Relaxed structures from a DFT study of CHCCH adsorbed on Si-terminated CoSi2(111)

They can include metastable forms and reference structures, such as a clean host or a free molecule. Learned potentials proposed many of the starting structures, and made any amorphous part.

A slab (C3Co36H2Si72), relaxed in rev-vdW-DF2 with the first 54 atoms held:
113
Lattice="11.3475 0 0 -5.6737 9.8272 0 0 0 27.5" pbc="T T F"
Si 0 2.184 6
Si 3.783 2.184 6
Si 7.565 2.184 6
Si -1.891 5.46 6
Si 1.891 5.46 6
Si 5.674 5.46 6
Si -3.782 8.735 6
Si 0 8.735 6
Si 3.783 8.735 6
Co 1.891 1.092 6.772
Co 5.674 1.092 6.772
Co 9.456 1.092 6.772
Co 0 4.368 6.772
Co 3.783 4.368 6.772
Co 7.565 4.368 6.772
Co -1.891 7.643 6.772
Co 1.891 7.643 6.772
Co 5.674 7.643 6.772
Si 0 0 7.544
Si 3.783 0 7.544
Si 7.565 0 7.544
Si -1.891 3.276 7.544
Si 1.891 3.276 7.544
Si 5.674 3.276 7.544
Si -3.783 6.552 7.544
Si 0 6.552 7.544
Si 3.783 6.552 7.544
Si 1.891 1.092 9.088
Si 5.674 1.092 9.088
Si 9.456 1.092 9.088
Si 0 4.368 9.088
Si 3.783 4.368 9.088
Si 7.565 4.368 9.088
Si -1.891 7.643 9.088
Si 1.891 7.643 9.088
Si 5.674 7.643 9.088
Co 0 0 9.861
Co 3.783 0 9.861
Co 7.565 0 9.861
Co -1.891 3.276 9.861
Co 1.891 3.276 9.861
Co 5.674 3.276 9.861
Co -3.783 6.552 9.861
Co 0 6.552 9.861
Co 3.783 6.552 9.861
Si 0 2.184 10.633
Si 3.783 2.184 10.633
Si 7.565 2.184 10.633
Si -1.891 5.46 10.633
Si 1.891 5.46 10.633
Si 5.674 5.46 10.633
Si -3.782 8.735 10.633
Si 0 8.735 10.633
Si 3.783 8.735 10.633
Si 3.808 0.004 12.195
Si -1.861 3.268 12.185
Si 1.927 3.265 12.187
Si 5.692 3.268 12.181
Si 0.043 6.534 12.189
Si 3.811 6.533 12.196
Si 7.571 6.535 12.194
Si -5.645 9.813 12.186
Si 1.918 9.815 12.186
Co 0.03 2.171 12.935
Co 7.593 2.176 12.936
Co -1.867 5.461 12.912
Co -3.76 8.724 12.938
Co 0.027 8.718 12.929
Co 3.807 8.727 12.933
Co 3.805 2.19 12.985
Co 1.929 5.44 12.95
Co 5.679 5.439 12.976
Si 1.912 1.086 13.708
Si 5.697 1.082 13.667
Si 9.477 1.081 13.692
Si 0.017 4.359 13.68
Si 7.586 4.361 13.681
Si -1.872 7.638 13.698
Si 1.916 7.627 13.705
Si 5.69 7.634 13.71
Si 3.799 4.362 13.799
Si -0.017 2.167 15.232
Si 7.61 2.176 15.242
Si -1.871 5.47 15.214
Si 0.021 8.715 15.236
Si 3.801 8.736 15.236
Si 3.804 2.228 15.315
Si 1.903 5.429 15.26
Si 5.669 5.433 15.309
Si -3.763 8.745 15.25
Co 5.705 1.075 15.936
Co 1.905 1.115 16.011
Co 9.471 1.077 16.009
Co -0.011 4.361 15.966
Co 7.602 4.381 15.96
Co -1.876 7.642 16.006
Co 1.898 7.622 16.009
Co 5.704 7.645 16.015
Co 3.784 4.399 16.208
Si -1.878 9.823 16.627
Si 0.018 0.002 16.677
Si 5.811 3.239 16.728
Si -1.883 3.278 16.655
Si -0.002 6.539 16.669
Si -3.753 6.553 16.666
Si 3.801 6.651 16.659
Si 1.903 9.804 16.655
Si 1.761 3.24 16.775
C 2.817 4.112 18.057
C 4.096 3.679 18.213
C 5.255 3.112 18.492
H 2.417 4.991 18.578
H 5.559 2.576 19.393

A slab (C3Co36H2Si72), relaxed in rev-vdW-DF2 with the first 54 atoms held:
113
Lattice="11.3475 0 0 -5.6737 9.8272 0 0 0 27.5" pbc="T T F"
Si 0 2.184 6
Si 3.783 2.184 6
Si 7.565 2.184 6
Si -1.891 5.46 6
Si 1.891 5.46 6
Si 5.674 5.46 6
Si -3.782 8.735 6
Si 0 8.735 6
Si 3.783 8.735 6
Co 1.891 1.092 6.772
Co 5.674 1.092 6.772
Co 9.456 1.092 6.772
Co 0 4.368 6.772
Co 3.783 4.368 6.772
Co 7.565 4.368 6.772
Co -1.891 7.643 6.772
Co 1.891 7.643 6.772
Co 5.674 7.643 6.772
Si 0 0 7.544
Si 3.783 0 7.544
Si 7.565 0 7.544
Si -1.891 3.276 7.544
Si 1.891 3.276 7.544
Si 5.674 3.276 7.544
Si -3.783 6.552 7.544
Si 0 6.552 7.544
Si 3.783 6.552 7.544
Si 1.891 1.092 9.088
Si 5.674 1.092 9.088
Si 9.456 1.092 9.088
Si 0 4.368 9.088
Si 3.783 4.368 9.088
Si 7.565 4.368 9.088
Si -1.891 7.643 9.088
Si 1.891 7.643 9.088
Si 5.674 7.643 9.088
Co 0 0 9.861
Co 3.783 0 9.861
Co 7.565 0 9.861
Co -1.891 3.276 9.861
Co 1.891 3.276 9.861
Co 5.674 3.276 9.861
Co -3.783 6.552 9.861
Co 0 6.552 9.861
Co 3.783 6.552 9.861
Si 0 2.184 10.633
Si 3.783 2.184 10.633
Si 7.565 2.184 10.633
Si -1.891 5.46 10.633
Si 1.891 5.46 10.633
Si 5.674 5.46 10.633
Si -3.782 8.735 10.633
Si 0 8.735 10.633
Si 3.783 8.735 10.633
Si -1.853 3.254 12.191
Si 1.917 3.255 12.19
Si 5.671 3.277 12.198
Si -3.757 6.544 12.191
Si 0.026 6.536 12.183
Si 3.812 6.544 12.188
Si -5.64 9.807 12.186
Si -1.87 9.812 12.182
Si 1.925 9.821 12.189
Co 7.577 2.19 12.913
Co -1.864 5.439 12.927
Co 1.918 5.446 12.924
Co 0.03 8.726 12.921
Co 3.82 8.723 12.943
Co 0.04 2.152 12.958
Co 3.783 2.158 12.967
Co 5.694 5.473 12.964
Co -3.759 8.725 12.954
Si 5.692 1.084 13.7
Si 9.461 1.09 13.692
Si 0.025 4.355 13.7
Si 3.798 4.355 13.718
Si 7.582 4.369 13.713
Si -1.859 7.632 13.69
Si 1.916 7.629 13.696
Si 1.905 1.069 13.788
Si 5.695 7.649 13.778
Si 7.548 2.208 15.216
Si -1.863 5.455 15.23
Si 1.907 5.45 15.233
Si -3.731 8.726 15.23
Si 0.057 8.711 15.215
Si 3.774 8.726 15.234
Si 3.761 2.131 15.29
Si 0.016 2.187 15.259
Si 5.679 5.503 15.287
Co 5.691 1.091 15.999
Co 9.407 1.13 15.985
Co 3.8 4.343 16.015
Co 0.009 4.355 16.008
Co 7.568 4.385 16.023
Co 1.922 7.628 16.011
Co -1.855 7.656 15.99
Co 1.843 1.008 16.222
Co 5.702 7.691 16.169
Si 11.133 0.069 16.699
Si -1.905 3.299 16.683
Si 1.901 3.33 16.678
Si 5.685 3.265 16.682
Si -3.705 6.539 16.675
Si 0.018 6.543 16.686
Si 3.764 6.509 16.7
Si 1.88 9.821 16.664
Si -1.719 9.768 16.828
C -4.14 9.72 17.841
C 6.293 8.691 17.951
C 2.697 0.588 18.082
H 2.867 1.376 18.82
H 6.106 8.191 18.906

A slab (C3Co36H2Si72), relaxed in rev-vdW-DF2 with the first 54 atoms held:
113
Lattice="11.3475 0 0 -5.6737 9.8272 0 0 0 27.5" pbc="T T F"
Si 0 2.184 6
Si 3.783 2.184 6
Si 7.565 2.184 6
Si -1.891 5.46 6
Si 1.891 5.46 6
Si 5.674 5.46 6
Si -3.782 8.735 6
Si 0 8.735 6
Si 3.783 8.735 6
Co 1.891 1.092 6.772
Co 5.674 1.092 6.772
Co 9.456 1.092 6.772
Co 0 4.368 6.772
Co 3.783 4.368 6.772
Co 7.565 4.368 6.772
Co -1.891 7.643 6.772
Co 1.891 7.643 6.772
Co 5.674 7.643 6.772
Si 0 0 7.544
Si 3.783 0 7.544
Si 7.565 0 7.544
Si -1.891 3.276 7.544
Si 1.891 3.276 7.544
Si 5.674 3.276 7.544
Si -3.783 6.552 7.544
Si 0 6.552 7.544
Si 3.783 6.552 7.544
Si 1.891 1.092 9.088
Si 5.674 1.092 9.088
Si 9.456 1.092 9.088
Si 0 4.368 9.088
Si 3.783 4.368 9.088
Si 7.565 4.368 9.088
Si -1.891 7.643 9.088
Si 1.891 7.643 9.088
Si 5.674 7.643 9.088
Co 0 0 9.861
Co 3.783 0 9.861
Co 7.565 0 9.861
Co -1.891 3.276 9.861
Co 1.891 3.276 9.861
Co 5.674 3.276 9.861
Co -3.783 6.552 9.861
Co 0 6.552 9.861
Co 3.783 6.552 9.861
Si 0 2.184 10.633
Si 3.783 2.184 10.633
Si 7.565 2.184 10.633
Si -1.891 5.46 10.633
Si 1.891 5.46 10.633
Si 5.674 5.46 10.633
Si -3.782 8.735 10.633
Si 0 8.735 10.633
Si 3.783 8.735 10.633
Si 7.587 0 12.191
Si -1.874 3.263 12.189
Si 1.92 3.262 12.19
Si 5.696 3.271 12.185
Si -3.767 6.532 12.184
Si 0.02 6.503 12.199
Si 3.806 6.532 12.192
Si -5.653 9.813 12.183
Si -1.859 9.816 12.188
Co 0.022 2.171 12.924
Co 3.809 2.183 12.943
Co -3.756 8.723 12.924
Co 0.031 8.7 12.911
Co 3.799 8.729 12.928
Co 7.579 2.193 12.956
Co -1.895 5.431 12.966
Co 1.929 5.43 12.964
Co 5.692 5.446 12.955
Si 1.906 1.087 13.696
Si 5.691 1.064 13.691
Si 9.474 1.086 13.701
Si 0.011 4.353 13.717
Si -1.873 7.629 13.699
Si 1.916 7.625 13.712
Si 5.694 7.644 13.691
Si 3.811 4.351 13.779
Si 7.564 4.357 13.786
Si 0.01 2.172 15.232
Si 3.778 2.153 15.234
Si 5.696 5.48 15.23
Si 0.021 8.679 15.215
Si 3.802 8.734 15.232
Si -3.769 8.768 15.218
Si 7.584 2.167 15.257
Si -1.938 5.44 15.288
Si 1.941 5.413 15.285
Co 5.688 1.001 15.983
Co 1.901 1.101 16.01
Co 9.458 1.081 16.008
Co -0.006 4.368 16.015
Co -1.879 7.633 15.997
Co 1.914 7.61 16.023
Co 5.709 7.64 15.992
Co 3.845 4.342 16.173
Co 7.473 4.342 16.222
Si 0.005 0 16.687
Si 5.632 3.028 16.697
Si -1.838 3.237 16.674
Si 1.849 3.263 16.703
Si -0.002 6.546 16.679
Si 3.813 6.605 16.679
Si -1.897 9.798 16.662
Si 1.907 9.786 16.682
Si -3.741 6.711 16.829
C 6.353 4.636 17.839
C 5.008 4.35 17.953
C 7.538 5.294 18.079
H 8.306 5.047 18.819
H 4.483 4.432 18.91
